Relaxed point defects in ZrTa3C4 (Cmmm)

Each is one defect in a periodic cell, named by the atoms that it adds and removes. Nearby atoms may have rearranged, and its site needn't be the most stable one. Unless it was free, the lattice is the bulk crystal's, which may come from another functional.

One C vacancy (C35Ta27Zr9), relaxed in r2SCAN:
71
Lattice="0 9.0198 -3.1943 0 0 -9.583 -9.596 4.5099 0" pbc="T T T"
Ta -4.804 6.769 -11.159
Ta -1.615 6.766 -11.174
C -8.058 9.013 -11.178
C -4.74 9.02 -11.18
C -1.655 9.019 -11.179
Ta -7.979 11.281 -11.188
Ta -4.785 11.266 -11.2
C -3.193 2.219 -9.586
Ta -6.417 4.527 -9.581
Zr -3.176 4.495 -9.583
C -6.402 6.729 -9.58
C -3.196 6.797 -9.58
Zr -6.422 9.009 -9.585
Ta -3.198 9.012 -9.594
Zr 0 9.008 -9.593
Ta -9.595 9.085 -9.585
C -9.593 11.212 -9.587
C -6.389 11.31 -9.575
C -7.941 4.508 -7.983
C -4.86 4.51 -7.986
C -1.54 4.496 -7.989
Ta -1.592 6.748 -7.969
Ta -4.783 6.772 -8.017
C -8.053 9.007 -7.992
C -4.74 9.02 -7.986
C -1.656 9.014 -7.984
Ta -8.012 11.251 -7.962
Ta -1.679 2.247 -7.908
Ta -7.919 6.756 -7.911
C -3.192 2.219 -6.386
Ta -6.406 4.497 -6.399
Zr -3.197 4.522 -6.391
Ta 0 4.484 -6.416
C -6.399 6.724 -6.389
C -0.001 6.727 -6.389
C -9.594 6.789 -6.396
C -3.211 6.803 -6.384
Zr -6.402 9.032 -6.393
Ta -3.186 9.008 -6.378
C -6.385 11.313 -6.392
Ta -4.771 2.253 -4.795
Ta -1.567 2.262 -4.797
C -7.934 4.502 -4.793
C -4.853 4.509 -4.791
C -1.539 4.521 -4.789
Ta -8.03 6.778 -4.786
Ta -4.831 6.759 -4.788
Ta -1.586 6.78 -4.811
C -8.062 9.029 -4.791
C -4.741 9.019 -4.793
C -1.655 9.02 -4.791
Ta -8.004 11.287 -4.808
Ta -4.81 11.279 -4.763
Zr 0 0.017 -3.179
C -3.197 2.219 -3.194
C 0 2.299 -3.188
Ta -6.405 4.496 -3.191
Zr -3.191 4.524 -3.189
Ta 0.001 4.508 -3.168
C -6.403 6.728 -3.196
C -3.205 6.81 -3.203
C -0.002 6.751 -3.189
Zr -6.398 9.03 -3.19
Ta -3.174 9.03 -3.196
Zr 0 8.996 -3.192
C -6.398 11.318 -3.197
Ta -1.679 2.245 -1.669
Ta -7.912 6.752 -1.674
C -7.942 4.512 -1.598
C -4.853 4.508 -1.596
C -1.538 4.502 -1.596
